Relaxed point defects in Mg2SnSiN4 (I-42m)

Each is one defect in a periodic cell, named by the atoms that it adds and removes. Nearby atoms may have rearranged, and its site needn't be the most stable one. Unless it was free, the lattice is the bulk crystal's, which may come from another functional.

Sn in place of one N atom (Mg18N35Si9Sn10, charge -1), loosely relaxed in r2SCAN:
72
Lattice="0 0 -9.4824 -6.767 -6.767 -4.7412 -6.767 6.767 -4.7412" pbc="T T T"
Mg -10.899 -0.342 -16.915
Sn -12.634 0.891 -15.713
N -9.87 -1.054 -15.293
Sn -11.307 -2.162 -14.234
Si -8.982 0.002 -14.201
Sn -6.76 2.271 -14.194
Sn -6.739 -6.738 -14.11
N -5.516 -3.449 -13.255
N -10.02 -3.462 -13.181
N -5.493 5.351 -13.225
N -7.967 -0.988 -13.143
N -9.955 0.961 -13.08
N -5.485 1.015 -13.144
N -8.005 3.549 -13.112
Mg -7.105 -4.139 -12.17
Mg -9.088 -2.165 -11.885
Mg -6.7 -0.002 -11.859
Mg -4.526 2.309 -11.875
Mg -4.557 -2.309 -11.813
Mg -11.322 0.006 -11.835
Mg -8.985 2.273 -11.845
Mg -6.76 4.558 -11.782
N -7.821 -3.103 -10.55
N -10.307 -1.252 -10.579
N -7.677 1.297 -10.6
N -3.33 1.293 -10.587
N -3.147 -3.145 -10.542
N -5.756 -1.251 -10.525
N -5.764 3.284 -10.53
Sn -8.958 0.021 -9.598
Sn -8.928 -4.541 -9.494
Si -6.768 -2.211 -9.46
Sn -4.494 0.008 -9.454
Si -6.741 2.278 -9.466
Si -2.328 2.28 -9.547
Sn -4.391 -4.385 -9.42
Si -2.197 -2.197 -9.445
Si -6.986 6.542 -9.233
N -10.221 1.252 -8.513
N -1.421 1.271 -8.486
N -10.23 -3.255 -8.44
N -7.761 -1.196 -8.402
N -3.219 -1.239 -8.37
N -5.751 1.282 -8.405
N -7.786 3.174 -8.356
N -5.809 -3.181 -8.338
N -5.839 5.665 -8.239
Mg -6.758 -4.552 -7.095
Mg -8.931 -2.323 -7.145
Mg -4.496 -2.215 -7.102
Mg -6.77 0.069 -7.119
Mg -9.081 2.211 -7.071
Mg -4.457 2.239 -7.134
Mg -2.207 0.007 -7.04
Mg -6.816 4.422 -7.01
N -3.567 -3.565 -5.861
N -5.472 -0.908 -5.857
N -5.531 -5.53 -5.793
N -8.019 -3.542 -5.839
N -8.021 1.013 -5.785
N -3.482 1.001 -5.789
N -5.473 3.436 -5.844
N -1.162 -1.161 -5.666
Sn -6.752 -2.188 -4.856
Si -4.539 -4.537 -4.774
Si -4.485 4.437 -4.806
Si -4.488 0.026 -4.723
Sn -2.389 -2.389 -4.648
N -3.589 -1.016 -3.615
N -1.093 0.934 -3.503
Mg -2.339 -0.045 -2.271
N -1.215 -1.215 -1.009

Sn in place of one N atom (Mg18N35Si9Sn10, charge -3), loosely relaxed in r2SCAN:
72
Lattice="0 0 -9.4824 -6.767 -6.767 -4.7412 -6.767 6.767 -4.7412" pbc="T T T"
Mg -10.85 -0.338 -16.883
Sn -12.427 1.091 -15.551
N -9.81 -1.133 -15.321
Sn -11.291 -2.15 -14.243
Si -8.901 -0.133 -14.18
Sn -6.778 2.244 -14.196
Sn -6.705 -6.701 -14.06
N -5.508 -3.474 -13.259
N -10.046 -3.466 -13.173
N -7.818 -1.144 -13.212
N -5.474 5.363 -13.165
N -5.484 1.012 -13.147
N -7.991 3.558 -13.136
N -9.772 0.615 -12.937
Mg -7.098 -4.101 -12.136
Mg -9.12 -2.099 -11.938
Mg -11.346 -0.017 -11.864
Mg -6.728 -0.019 -11.897
Mg -9.055 2.264 -11.916
Mg -4.519 2.295 -11.865
Mg -4.578 -2.327 -11.803
Mg -6.769 4.538 -11.784
N -7.665 1.353 -10.653
N -7.898 -3.056 -10.574
N -3.087 -3.083 -10.638
N -10.378 -1.274 -10.578
N -3.333 1.273 -10.569
N -5.805 -1.253 -10.524
N -12.282 1.25 -10.544
N -5.751 3.289 -10.533
Sn -9.041 0.105 -9.71
Sn -8.929 -4.527 -9.505
Si -2.184 -2.182 -9.478
Sn -4.525 -0.01 -9.457
Si -6.738 2.283 -9.478
Si -2.339 2.267 -9.516
Si -6.902 -2.134 -9.44
Si -6.96 6.564 -9.283
Sn -4.253 -4.245 -9.141
N -7.914 -1.049 -8.478
N -10.244 1.263 -8.517
N -10.237 -3.278 -8.43
N -3.219 -1.23 -8.394
N -5.758 1.284 -8.405
N -1.413 1.29 -8.424
N -7.767 3.16 -8.349
N -5.868 5.647 -8.261
N -6.154 -3 -8.196
Mg -8.858 -2.358 -7.198
Mg -4.51 -2.286 -7.169
Mg -6.79 0.04 -7.155
Mg -6.778 -4.579 -7.125
Mg -9.1 2.19 -7.058
Mg -4.473 2.249 -7.127
Mg -2.233 -0.007 -7.045
Mg -6.826 4.426 -6.997
N -5.422 -0.899 -5.906
N -8.041 -3.62 -5.84
N -3.546 -3.545 -5.826
N -8.021 0.966 -5.781
N -3.484 1.011 -5.797
N -5.491 3.433 -5.823
N -1.146 -1.143 -5.692
Sn -6.673 -2.275 -4.966
Si -4.526 -4.523 -4.767
Si -4.499 4.432 -4.775
Si -4.488 0.027 -4.735
Sn -2.377 -2.376 -4.62
N -3.604 -0.996 -3.607
N -1.11 0.909 -3.536
Mg -2.333 -0.052 -2.263
N -1.165 -1.161 -0.985

Sn in place of one N atom (Mg18N35Si9Sn10, charge +2, atomic moments summing to 0.7 μB), loosely relaxed in r2SCAN:
72
Lattice="0 0 -9.4824 -6.767 -6.767 -4.7412 -6.767 6.767 -4.7412" pbc="T T T"
Sn -12.02 0.658 -15.525
N -10.221 -0.864 -15.269
Sn -6.765 -6.744 -14.209
Si -9.042 0.058 -14.172
Sn -6.815 2.257 -14.218
N -5.591 5.371 -13.263
N -5.482 -3.515 -13.177
N -8.068 -1.017 -13.175
N -5.521 1.027 -13.157
N -8.043 3.563 -13.156
N -9.971 1.024 -13.044
Mg -6.922 -4.324 -12.042
Mg -9.049 -2.264 -11.858
Mg -6.746 -0.009 -11.91
Mg -4.56 2.284 -11.855
Mg -4.541 -2.256 -11.83
Mg -11.314 0.009 -11.844
Mg -8.987 2.326 -11.831
Mg -6.8 4.526 -11.828
N -3.137 -3.099 -10.594
N -10.31 -1.288 -10.584
N -5.821 -1.271 -10.557
N -7.682 1.31 -10.646
N -3.293 1.294 -10.567
N -7.754 -3.281 -10.534
N -5.799 3.274 -10.546
Sn -8.92 0.03 -9.681
Si -6.788 -2.244 -9.465
Si -2.2 -2.154 -9.488
Sn -4.539 0.003 -9.495
Si -11.296 2.218 -9.522
Si -2.287 2.239 -9.488
Si -6.774 2.269 -9.478
Sn -4.572 4.448 -9.414
Sn -4.3 -4.215 -9.325
N -10.238 1.204 -8.521
N -10.311 -3.184 -8.403
N -7.829 -1.238 -8.422
N -3.26 -1.238 -8.41
N -1.317 1.246 -8.401
N -5.801 1.258 -8.424
N -7.813 3.195 -8.396
N -3.25 3.237 -8.398
N -5.806 -3.164 -8.331
N -5.834 5.697 -8.313
Mg -10.705 -0.625 -7.806
Mg -6.752 -4.539 -7.112
Mg -8.925 -2.372 -7.102
Mg -4.516 -2.18 -7.074
Mg -6.812 0.033 -7.125
Mg -2.28 -0.017 -7.08
Mg -9.098 2.216 -7.108
Mg -4.519 2.192 -7.134
Mg -6.855 4.433 -7.054
N -5.532 3.427 -5.884
N -5.53 -5.518 -5.817
N -8.021 -3.54 -5.791
N -3.577 -3.541 -5.848
N -5.526 -0.934 -5.825
N -8.088 0.988 -5.807
N -3.523 0.995 -5.801
N -1.149 -1.112 -5.736
Si -4.574 4.423 -4.856
Sn -6.746 -2.229 -4.777
Sn -2.398 -2.347 -4.667
Si -4.534 0.028 -4.729
Sn -2.288 2.25 -4.735
Si -0.25 -0.248 -4.55
N -3.589 -0.979 -3.636
N -1.046 0.976 -3.632
Mg -2.328 -0.003 -2.328
N -1.234 -1.181 -1.077

Sn in place of one N atom (Mg18N35Si9Sn10, charge +4, atomic moments summing to 0.7 μB), loosely relaxed in r2SCAN:
72
Lattice="0 0 -9.4824 -6.767 -6.767 -4.7412 -6.767 6.767 -4.7412" pbc="T T T"
Sn -11.719 0.582 -16.054
N -10.151 -0.883 -15.326
Sn -6.781 -6.743 -14.175
Sn -6.751 -2.212 -14.187
Si -9.039 0.076 -14.199
Sn -6.81 2.27 -14.199
N -8.095 -0.972 -13.154
N -10.012 -3.505 -13.121
N -5.501 -3.519 -13.085
N -12.543 -0.98 -13.14
N -10.04 1.049 -13.114
N -5.517 1.043 -13.143
N -8.032 3.583 -13.146
N -5.506 5.477 -13.133
Mg -6.981 -4.307 -11.97
Mg -6.758 0.029 -11.894
Mg -9.03 2.352 -11.864
Mg -9.073 -2.218 -11.835
Mg -4.546 -2.204 -11.809
Mg -11.3 0.037 -11.834
Mg -4.549 2.281 -11.832
Mg -6.789 4.516 -11.82
N -3.176 -3.102 -10.584
N -7.71 1.38 -10.642
N -7.806 -3.235 -10.515
N -10.311 -1.226 -10.524
N -5.853 -1.234 -10.531
N -12.269 1.233 -10.497
N -3.28 1.303 -10.533
N -5.781 3.29 -10.538
Sn -8.916 0.119 -9.683
Si -6.832 -2.211 -9.462
Si -2.22 -2.159 -9.467
Sn -4.548 0.015 -9.464
Si -6.758 2.31 -9.465
Sn -4.521 4.468 -9.455
Sn -4.377 -4.231 -9.369
Si -2.275 2.229 -9.436
N -7.784 -5.747 -8.392
N -10.296 -3.157 -8.373
N -3.284 -1.256 -8.386
N -7.906 -1.212 -8.396
N -5.823 1.275 -8.406
N -7.796 3.254 -8.401
N -5.856 -3.183 -8.344
N -10.342 1.177 -8.317
N -1.317 1.228 -8.346
Mg -10.284 -1.008 -7.898
Mg -6.699 -4.574 -7.065
Mg -8.747 -2.562 -7.087
Mg -4.542 -2.209 -7.054
Mg -6.815 0.036 -7.099
Mg -2.313 -0.016 -7.075
Mg -4.54 2.23 -7.126
Mg -9.028 2.289 -7.079
Mg -6.822 4.494 -7.073
N -5.541 3.49 -5.852
N -3.576 -3.567 -5.778
N -5.536 -0.955 -5.796
N -1.079 -1.036 -5.763
N -8.072 1.022 -5.8
N -3.551 1.01 -5.802
N -7.937 -3.604 -5.7
Sn -2.317 2.263 -4.758
Si -4.586 4.457 -4.834
Si -4.565 -4.531 -4.7
Sn -2.383 -2.307 -4.667
Si -4.545 0.037 -4.721
Si -0.279 -0.24 -4.505
N -3.566 -0.953 -3.637
Mg -2.321 0.018 -2.306
N -1.233 -1.188 -1.058

Sn in place of one N atom (Mg18N35Si9Sn10, charge -2, atomic moments summing to 0.6 μB), loosely relaxed in r2SCAN:
72
Lattice="0 0 -9.4824 -6.767 -6.767 -4.7412 -6.767 6.767 -4.7412" pbc="T T T"
Mg -10.894 -0.334 -16.911
Sn -12.596 0.926 -15.671
N -9.849 -1.063 -15.31
Sn -11.31 -2.142 -14.238
Si -8.96 -0.026 -14.204
Sn -6.763 2.274 -14.195
Sn -6.741 -6.739 -14.076
N -5.512 -3.454 -13.258
N -10.031 -3.453 -13.189
N -7.939 -1.013 -13.154
N -5.472 5.337 -13.214
N -9.913 0.893 -13.057
N -5.485 1.022 -13.149
N -8.005 3.556 -13.113
Mg -7.096 -4.141 -12.166
Mg -9.091 -2.16 -11.902
Mg -6.701 -0.001 -11.869
Mg -8.992 2.274 -11.858
Mg -4.525 2.314 -11.878
Mg -4.558 -2.311 -11.815
Mg -11.328 -0.001 -11.837
Mg -6.762 4.567 -11.78
N -7.829 -3.097 -10.562
N -3.143 -3.143 -10.555
N -10.313 -1.26 -10.586
N -7.673 1.308 -10.611
N -3.333 1.295 -10.589
N -5.766 -1.252 -10.531
N -5.763 3.289 -10.533
Sn -8.969 0.034 -9.613
Sn -8.922 -4.543 -9.497
Si -6.794 -2.196 -9.463
Sn -4.496 0.003 -9.457
Si -6.734 2.278 -9.47
Si -2.337 2.288 -9.545
Si -2.201 -2.198 -9.447
Sn -4.361 -4.359 -9.338
N -10.222 1.258 -8.516
N -1.437 1.291 -8.471
N -10.223 -3.265 -8.447
N -7.779 -1.173 -8.416
N -3.22 -1.241 -8.373
N -5.747 1.28 -8.41
N -5.875 -3.146 -8.315
N -7.766 3.159 -8.35
N -5.855 5.667 -8.235
Mg -8.922 -2.327 -7.162
Mg -6.765 -4.562 -7.097
Mg -4.498 -2.226 -7.114
Mg -6.77 0.068 -7.127
Mg -9.08 2.21 -7.072
Mg -4.456 2.242 -7.141
Mg -2.206 0.001 -7.041
Mg -6.819 4.423 -7.004
N -3.565 -3.565 -5.861
N -5.463 -0.907 -5.866
N -5.536 -5.537 -5.786
N -8.027 -3.552 -5.847
N -8.017 1.006 -5.788
N -3.483 1.003 -5.795
N -5.47 3.434 -5.846
N -1.173 -1.17 -5.658
Sn -6.74 -2.205 -4.872
Si -4.538 -4.537 -4.775
Si -4.479 4.432 -4.805
Si -4.491 0.032 -4.727
Sn -2.396 -2.397 -4.619
Si -0.231 -0.23 -4.491
N -3.606 -0.999 -3.609
N -1.102 0.926 -3.503
Mg -2.342 -0.047 -2.267
N -1.213 -1.21 -1.002

Sn in place of one Mg atom (Mg17N36Si9Sn10, charge +2), relaxed in r2SCAN:
72
Lattice="0 0 -9.4824 -6.767 -6.767 -4.7412 -6.767 6.767 -4.7412" pbc="T T T"
Mg -11.229 -0.043 -16.611
N -10.005 -0.998 -15.294
N -12.513 0.996 -15.313
N -9.999 3.525 -15.319
Si -9.042 -4.484 -14.244
Si -9.018 0.004 -14.23
Sn -11.211 2.287 -14.189
Si -9.017 4.508 -14.226
N -12.537 -0.974 -13.163
N -5.495 0.989 -13.152
N -8.034 3.522 -13.152
N -10.003 -3.523 -13.143
N -5.505 -3.494 -13.14
N -8.035 -0.98 -13.138
N -10.009 0.986 -13.143
N -5.495 5.49 -13.138
Sn -6.764 -4.509 -11.854
Mg -9.068 -2.214 -11.87
Mg -11.278 0.004 -11.855
Mg -6.763 0.012 -11.856
Mg -6.766 4.497 -11.855
Mg -4.466 -2.207 -11.845
Mg -9.012 2.258 -11.849
Mg -4.516 2.25 -11.847
N -7.783 -3.251 -10.571
N -10.291 -1.258 -10.552
N -5.775 -1.273 -10.57
N -7.756 1.267 -10.561
N -3.226 1.261 -10.551
N -5.772 3.243 -10.56
Si -6.735 -2.234 -9.469
Sn -9.015 0.005 -9.492
Sn -4.511 0.003 -9.481
Si -11.253 2.227 -9.503
Si -6.764 2.254 -9.487
Sn -9.017 4.506 -9.481
Sn -4.513 4.506 -9.492
N -7.754 -5.764 -8.422
N -5.775 -3.261 -8.423
N -10.288 -3.243 -8.401
N -7.759 -1.284 -8.422
N -3.25 -1.272 -8.418
N -1.256 1.239 -8.397
N -10.293 1.266 -8.403
N -5.776 1.262 -8.415
N -7.753 3.248 -8.415
Mg -6.764 -4.513 -7.114
Mg -9.018 -2.264 -7.114
Mg -4.514 -2.26 -7.117
Mg -6.767 0.007 -7.126
Mg -2.295 -0.049 -7.101
Mg -9.007 2.254 -7.12
Mg -4.523 2.255 -7.119
Mg -6.761 4.501 -7.126
N -5.513 -5.503 -5.806
N -8.014 -3.521 -5.806
N -3.534 -3.519 -5.81
N -5.495 -0.989 -5.831
N -0.986 -0.985 -5.828
N -8.031 0.985 -5.824
N -3.529 0.986 -5.834
N -5.497 3.524 -5.822
N -8.032 5.498 -5.829
Sn -6.793 -2.191 -4.784
Sn -6.735 6.702 -4.782
Si -4.513 0.001 -4.744
Si -0.026 -0.024 -4.728
Sn -2.317 2.224 -4.704
Sn -6.766 2.255 -4.747
Si -4.511 4.506 -4.746
N -3.51 -0.984 -3.679
Mg -2.247 0 -2.374
